Relaxed surfaces of Zn4SbTa3Sr8F4O20 (P1)

Miller indices refer to the conventional cell with roughly a = 11.3 Å, b = 11.2 Å, c = 5.7 Å, alpha = 60.6°, beta = 60.4°, gamma = 90.0°. A slab's termination, or an adsorbate's site, needn't be the most stable one. Unless it was free, the lattice is the bulk crystal's, which may come from another functional.

A (2-10) slab (12 F, 60 O, 3 Sb, 24 Sr, 9 Ta and 12 Zn atoms), relaxed in r2SCAN+rVV10 with the first 48 atoms held:
120
Lattice="5.6867 0 0 0.5608 18.772 0 0 0 29.6785" pbc="T T F"
O 1.495 8.74 12.325
O 4.622 18.145 12.335
Sr 2.868 4.247 12.523
Sr 6.029 13.626 12.522
O 0.345 4.482 12.622
O 3.465 13.868 12.635
F 4.272 9.041 12.78
F 1.715 18.438 12.757
Zn 2.965 0.938 13.087
Zn 0.401 10.31 13.056
O 4.605 2.107 13.309
O 2.009 11.483 13.312
O 2.877 6.714 13.535
Sr 0.225 6.828 13.586
O 6.011 16.116 13.552
Sr 3.348 16.212 13.555
O 1.704 2.418 13.811
O 4.806 11.804 13.811
Ta 5.695 3.341 14.19
Sb 3.146 12.754 14.212
O 4.218 4.504 14.757
O 1.647 13.885 14.761
Sr 5.632 0.02 14.91
Sr 3.056 9.434 14.904
O 3.096 0.222 15.021
O 0.495 9.576 15.002
F 1.316 4.804 15.187
F 4.446 14.185 15.203
Zn 3.129 6.08 15.465
Zn 0.583 15.493 15.495
O 2.256 16.608 15.735
O 4.787 7.209 15.774
O 5.591 2.465 15.944
O 3.021 11.853 15.947
Sr 2.957 2.573 16.008
Sr 0.396 11.93 15.969
O 1.896 7.573 16.204
O 5.04 16.974 16.221
Ta 5.881 8.474 16.602
Ta 3.33 17.866 16.599
O 1.288 0.255 17.146
O 4.415 9.661 17.157
Sr 5.822 5.141 17.343
Sr 3.221 14.535 17.344
O 0.699 14.769 17.444
O 3.258 5.384 17.457
F 4.064 0.556 17.602
F 1.507 9.953 17.579
F 2.181 8.068 7.803
F 5.292 17.458 7.787
O 2.996 3.714 7.857
Sr 5.648 3.689 7.898
O 0.478 13.117 7.886
Sr 3.013 13.083 7.902
O 1.728 1.024 8.329
O 4.815 10.494 8.35
Zn 5.691 0.206 8.465
Zn 3.12 9.594 8.494
O 5.489 5.893 8.807
Sr 3.033 5.963 8.777
O 2.907 15.297 8.782
Sr 6.129 15.36 8.783
O 4.55 1.69 8.899
O 1.965 11.048 8.923
Sb 2.748 2.396 9.268
Ta 5.847 11.78 9.258
Sr 5.913 8.333 9.928
O 4.376 12.917 9.941
Sr 3.331 17.72 9.87
O 1.247 3.492 9.968
O 3.377 8.696 10.214
O 0.768 18.056 10.2
F 4.059 3.853 10.429
F 1.494 13.229 10.411
Zn 0.187 5.219 10.64
Zn 3.297 14.598 10.605
O 1.923 6.316 10.924
O 2.716 1.45 10.994
O 5.806 10.889 11.032
O 5.013 15.691 10.956
Sr 5.721 1.656 11.178
Sr 3.164 11.102 11.206
O 2.111 16.078 11.448
O 4.7 6.712 11.468
Ta 2.991 7.587 11.798
Ta 6.099 16.965 11.799
Zn 0.235 1.885 17.813
Zn 3.364 11.286 17.833
O 1.794 3.089 18.099
O 4.941 12.491 18.106
Sr 3.127 7.681 18.355
O 5.8 7.666 18.382
Sr 0.559 17.044 18.376
O 3.224 17.004 18.356
O 4.599 3.276 18.687
O 2.052 12.637 18.698
Sb 2.943 4.303 19.113
Ta 6.053 13.648 19.116
O 1.379 5.436 19.647
Sr 2.964 1.024 19.659
Sr 0.431 10.361 19.664
O 4.577 14.837 19.699
O 0.437 1.076 19.753
O 3.605 10.456 19.77
F 4.249 5.687 20.022
F 1.754 15.003 20.038
Zn 0.463 7.093 20.232
Zn 3.554 16.459 20.22
O 1.96 8.371 20.602
O 5.031 17.77 20.602
O 2.773 3.244 20.724
O 5.873 12.568 20.684
Sr 0.175 3.397 20.89
Sr 3.308 12.786 20.905
O 4.989 8.403 21.211
O 2.372 17.772 21.168
Ta 0.789 18.755 21.248
Ta 3.39 9.368 21.266
O 5.639 1.331 22.425
O 3.073 10.718 22.43

A (010) slab (8 F, 40 O, 2 Sb, 16 Sr, 6 Ta and 8 Zn atoms), relaxed in r2SCAN+rVV10 with the first 42 atoms held:
80
Lattice="5.6867 0 0 0.1463 9.8104 0 0 0 33.8322" pbc="T T F"
Zn 0.048 0.009 12.326
Zn 2.965 4.948 12.318
O 0.141 1.788 13.405
O 3.096 6.718 13.377
Sr 2.702 1.665 13.526
F 1.154 4.39 13.508
F 4.064 9.316 13.523
Sr 5.632 6.571 13.555
O 4.061 3.922 13.718
O 1.288 8.813 13.735
Ta 5.527 3.158 14.782
Ta 2.769 8.062 14.776
O 1.542 2.601 15.595
O 4.479 7.526 15.583
Sr 2.787 4.766 15.842
Sr 5.704 9.701 15.846
O 4.434 2.112 15.873
O 5.45 4.745 15.936
O 1.695 6.981 15.853
O 2.669 9.63 15.949
Zn 2.776 1.601 16.926
Zn 5.709 6.541 16.906
O 2.904 3.431 17.977
O 0.138 8.323 17.975
F 0.963 1.093 18.129
F 3.885 6.013 18.138
Sr 5.468 3.275 18.195
Sr 2.661 8.182 18.187
O 3.865 0.615 18.346
O 1.086 5.523 18.351
Sb 2.585 4.776 19.362
Ta 5.487 9.655 19.385
O 4.245 4.208 20.222
O 1.497 9.112 20.223
O 1.448 3.658 20.446
O 4.398 8.562 20.436
Sr 2.604 1.49 20.473
Sr 5.522 6.351 20.495
O 5.238 1.407 20.568
O 2.46 6.316 20.567
Zn 2.758 8.129 21.544
Zn 5.527 3.19 21.552
O 3.144 0.561 8.469
Zn 3.056 8.585 8.476
O 0.455 5.625 8.583
Sr 5.671 0.644 8.924
F 1.107 8.229 8.892
F 4.205 2.93 9.13
Sr 2.654 4.889 9.075
O 1.376 2.604 9.153
O 3.847 7.139 9.154
Sb 2.793 1.728 10.106
Ta 5.607 6.555 10.076
O 1.602 0.494 11.034
O 4.389 1.04 10.973
O 4.499 5.377 11.056
O 1.527 5.964 11.051
Sr 5.699 3.257 11.323
O 5.456 8.102 11.333
O 2.619 3.148 11.45
Sr 2.847 8.112 11.433
F 0.921 7.601 22.546
F 3.661 2.572 22.615
Sr 5.39 9.74 22.648
O 5.619 4.865 22.723
O 3.916 7.095 22.824
O 2.904 9.799 22.804
Sr 2.582 4.859 22.899
O 0.895 1.988 22.998
Ta 5.365 6.395 24.011
Ta 2.436 1.512 24.126
O 1.388 6.035 24.69
Sr 2.694 7.958 24.841
O 4.275 1.218 24.882
O 2.3 3.196 24.872
Sr 5.476 3.363 24.889
O 5.223 8.149 24.974
O 4.262 5.456 25.106
O 1.586 0.415 25.451
Zn 5.464 0.017 25.62

A (100) slab (8 F, 40 O, 2 Sb, 16 Sr, 6 Ta and 8 Zn atoms), relaxed in r2SCAN+rVV10 with the first 40 atoms held:
80
Lattice="5.6867 0 0 -0.2073 9.7591 0 0 0 33.5435" pbc="T T F"
Sr 5.558 3.273 12.31
Sr 2.604 8.168 12.306
O 2.523 3.346 12.411
O 3.865 5.872 12.44
O 5.238 8.231 12.416
O 1.142 0.987 12.462
Ta 2.623 1.726 13.511
Ta 5.341 6.603 13.507
O 4.333 2.315 14.28
O -0.008 4.836 14.307
O 1.35 7.218 14.293
O 2.742 9.725 14.326
Sr 5.486 0.086 14.522
Sr 2.514 4.991 14.509
O 1.548 2.393 14.884
O 4.252 7.24 14.883
Zn 5.563 3.244 15.643
Zn 2.611 8.147 15.654
F 3.739 4.236 16.544
F 0.8 9.089 16.569
Sr 2.641 1.66 16.975
O 5.304 1.742 17.025
O 2.313 6.631 17.049
Sr 5.375 6.576 16.992
O 0.94 4.279 17.076
O 3.708 9.136 17.08
Ta 5.381 0.134 18.149
Sb 2.439 4.991 18.112
O 1.396 0.721 18.94
O 2.758 3.243 18.933
O 4.099 5.619 18.93
O 5.475 8.145 18.995
Sr 5.322 3.398 19.151
Sr 2.349 8.219 19.151
O 4.287 0.824 19.494
O 1.302 5.652 19.523
Zn 2.629 1.653 20.32
Zn 5.381 6.545 20.325
F 0.817 2.625 21.193
F 3.564 7.512 21.192
O 5.583 2.587 7.186
O 1.621 7.563 7.566
Sr 0.257 0.332 7.68
Sr 2.694 5.37 7.681
O 2.772 0.437 8.029
O 5.103 5.201 8.017
Ta 5.597 3.505 8.783
Sb 2.694 8.457 8.872
O 1.606 4.087 9.419
O 4.519 8.832 9.407
O 0.163 1.726 9.771
O 2.966 6.659 9.761
Sr -0.121 6.708 9.909
Sr 2.647 1.843 10.084
O 4.256 3.808 10.157
O 1.501 8.938 10.287
Zn 0.067 0.067 11.031
Zn 2.872 4.924 11.025
F 3.924 0.881 11.917
F 0.971 5.769 11.892
Sr 2.494 4.946 21.541
Sr 5.44 0.049 21.552
O 2.39 0.132 21.704
O 3.742 2.659 21.72
O 5.109 5.017 21.699
O 0.806 7.537 21.745
Ta 5.178 3.413 22.846
Ta 2.242 8.293 22.863
O 5.627 1.626 23.477
O 1.254 3.943 23.475
O 2.689 6.508 23.491
O 4.014 8.811 23.484
Sr 2.477 1.729 23.824
Sr 5.223 6.596 23.831
O 4.037 4.069 24.191
O 1.106 8.967 24.201
Zn 5.304 0.133 24.671
Zn 2.353 5.005 24.667
F 3.91 0.916 25.658
F 0.965 5.785 25.665

A (011) slab (12 F, 60 O, 3 Sb, 24 Sr, 9 Ta and 12 Zn atoms), relaxed in r2SCAN+rVV10 with the first 48 atoms held:
120
Lattice="9.7613 0 0 -3.3143 10.7683 0 0 0 29.9243" pbc="T T F"
O 3.292 2.476 12.41
O 1.629 7.845 12.43
Sr 8.111 2.479 12.62
Sr 6.46 7.905 12.597
O 8.816 0.126 12.683
O 7.148 5.525 12.713
O 2.222 4.994 12.999
O 0.57 10.387 12.97
Zn 4.791 1.444 13.348
Zn 3.125 6.803 13.383
O 5.789 3.209 13.596
O 4.137 8.589 13.59
Sr 1.6 0.365 13.821
F 0.867 2.733 13.818
Sr -0.03 5.764 13.829
F -0.812 8.132 13.815
O 6.378 0.332 14.193
O 4.714 5.728 14.19
Ta 6.488 4.887 14.339
Sb 4.818 10.25 14.367
O 8.118 3.912 14.834
O 6.46 9.288 14.829
Sr 3.154 3.93 15.073
Sr 1.483 9.337 15.058
O 3.927 1.566 15.181
O 2.238 6.989 15.193
O 8.724 1.036 15.392
O 7.067 6.432 15.411
Zn -0.139 2.899 15.805
Zn -1.793 8.254 15.823
O 0.842 4.681 16.048
O -0.827 10.051 16.06
Sr 6.478 1.824 16.293
F 5.68 4.174 16.259
Sr 4.815 7.185 16.263
F 4.035 9.551 16.269
O 1.459 1.818 16.59
O -0.218 7.194 16.639
Ta 3.213 0.955 16.793
Ta 1.55 6.345 16.804
O 3.171 5.364 17.307
O 1.509 10.734 17.327
Sr 9.654 0.026 17.494
Sr 7.99 5.367 17.517
O 8.696 3.015 17.58
O 7.028 8.414 17.61
O 3.764 2.508 17.867
O 2.102 7.883 17.896
O 7.474 2.548 7.827
O 5.926 7.769 7.831
O 2.139 2.55 8.088
Sr 6.671 4.864 8.051
O 0.482 7.99 8.062
Sr 4.995 10.062 8.105
Zn 1.664 9.315 8.418
Zn 3.325 3.867 8.499
O 5.966 0.155 8.625
O 4.328 5.491 8.7
F -0.74 5.246 8.872
F -2.399 10.598 8.859
Sr 0.022 2.855 9.015
Sr -1.644 8.242 9.034
O 3.278 8.172 9.21
Ta 6.625 1.881 9.336
O 4.898 2.757 9.286
Sb 4.958 7.218 9.414
Sr 3.067 1.094 9.824
Sr 1.422 6.532 9.783
O 8.22 0.887 9.969
O 6.526 6.247 10.08
O 2.347 4.238 10.324
O 0.776 9.578 10.329
O 7.235 3.476 10.409
O 5.557 8.848 10.411
Zn -1.603 5.332 10.928
Zn -3.279 10.765 10.91
O 0.962 1.816 11.13
O -0.691 7.18 11.138
Sr 4.972 4.253 11.326
F 5.89 1.274 11.386
F 4.16 6.65 11.362
Sr 3.3 9.673 11.364
O -1.746 9.68 11.706
O -0.116 4.283 11.792
Ta 1.7 3.493 11.885
Ta 0.057 8.866 11.875
Zn 4.689 4.347 18.18
Zn 3.03 9.702 18.209
O 7.298 0.768 18.598
Sr 1.456 3.242 18.592
O 5.651 6.151 18.594
Sr -0.158 8.658 18.601
F 2.405 0.253 18.725
F 0.77 5.614 18.724
O 6.261 3.297 19.035
O 4.613 8.703 19.039
Sb 8.035 2.46 19.341
Ta 6.415 7.859 19.313
O -0.109 1.446 19.791
Sr 4.766 1.441 19.793
Sr 3.141 6.818 19.803
O -1.744 6.857 19.805
O 3.743 4.449 20.014
O 2.07 9.866 20.019
O -1.236 4.127 20.255
O -2.832 9.485 20.277
Zn -0.151 5.766 20.647
Zn 1.523 0.348 20.698
O 2.456 2.125 20.872
O 0.835 7.53 20.869
Sr 6.206 4.835 21.019
Sr 4.589 10.22 20.993
F 7.045 1.795 21.11
F 5.379 7.159 21.093
Ta 2.899 3.816 21.549
O 1.445 4.971 21.6
Ta 1.274 9.21 21.567
O -0.182 10.361 21.658
O 4.375 3.945 22.604
O 2.78 9.324 22.586

A (110) slab (8 F, 40 O, 2 Sb, 16 Sr, 6 Ta and 8 Zn atoms), relaxed in r2SCAN+rVV10 with the first 32 atoms held:
80
Lattice="5.6867 0 0 -0.0609 15.9339 0 0 0 27.1741" pbc="T T F"
O 0.138 10.044 11.911
O 0.141 2.071 11.968
Sr 2.702 2.041 12.138
Zn 0.022 7.972 12.071
Zn -0.013 15.929 12.119
Sr 2.787 5.909 12.231
Sr 2.661 10.052 12.165
Sr 2.75 13.918 12.223
Ta 5.527 3.985 12.298
O 5.45 5.947 12.32
Ta 5.487 11.947 12.289
O 5.384 13.906 12.349
O 1.542 4.001 13.283
O 1.497 11.989 13.286
F 3.918 0.277 13.386
F 3.885 8.255 13.381
O 4.434 3.763 13.794
O 1.086 7.98 13.838
O 4.398 11.664 13.778
O 1.081 15.924 13.851
O 2.904 6.057 14.745
O 2.889 14.009 14.772
Zn 2.776 3.956 14.948
Zn 2.758 11.953 14.933
Sr 5.468 6.056 15.013
Sr 5.425 13.992 15.001
Sr 5.558 1.937 15.057
Sb 2.585 7.956 15.095
Sr 5.522 9.896 15.107
Ta 2.562 15.915 15.134
O 2.523 1.938 15.182
O 2.46 9.908 15.186
F 4.101 0.258 7.907
F 4.081 8.23 7.922
O 1.146 0.005 8.253
O 1.095 7.947 8.321
O 2.959 5.943 9.168
O 2.963 13.892 9.193
Sb 2.713 0.005 9.307
Ta 2.65 7.967 9.312
Sr 5.63 1.833 9.424
Sr 5.482 6.24 9.436
Sr 5.527 9.794 9.407
O 2.593 10.039 9.423
Sr 5.496 14.225 9.392
O 2.598 2.098 9.459
Zn 2.846 4.032 9.474
Zn 2.797 11.979 9.487
F 0.904 12.199 10.333
F 0.966 4.222 10.357
O 4.288 0.076 10.506
O 4.34 8.02 10.54
O 1.668 7.763 10.941
O 1.549 15.715 10.921
O 4.054 3.974 10.981
O 3.992 11.936 11.001
O 4.39 0.025 15.96
O 4.299 7.996 16.013
F 0.982 4.176 16.094
F 0.963 12.122 16.097
O 3.95 3.966 16.578
O 3.928 11.923 16.57
O 1.616 7.701 16.766
O 1.654 15.687 16.771
O 5.641 1.927 17.64
Zn 5.505 7.92 17.593
Zn 5.495 15.897 17.56
O 5.561 9.892 17.685
Sr 2.613 2.207 17.845
Sr 2.593 10.147 17.822
Sr 2.7 5.726 17.891
O 5.255 6.011 17.9
Sr 2.681 13.663 17.928
O 5.267 13.983 17.852
Ta 5.331 11.921 18.049
Ta 5.356 3.957 18.052
O 1.394 4.007 18.768
O 1.366 11.947 18.77
O 4.123 3.714 19.32
O 4.081 11.77 19.317
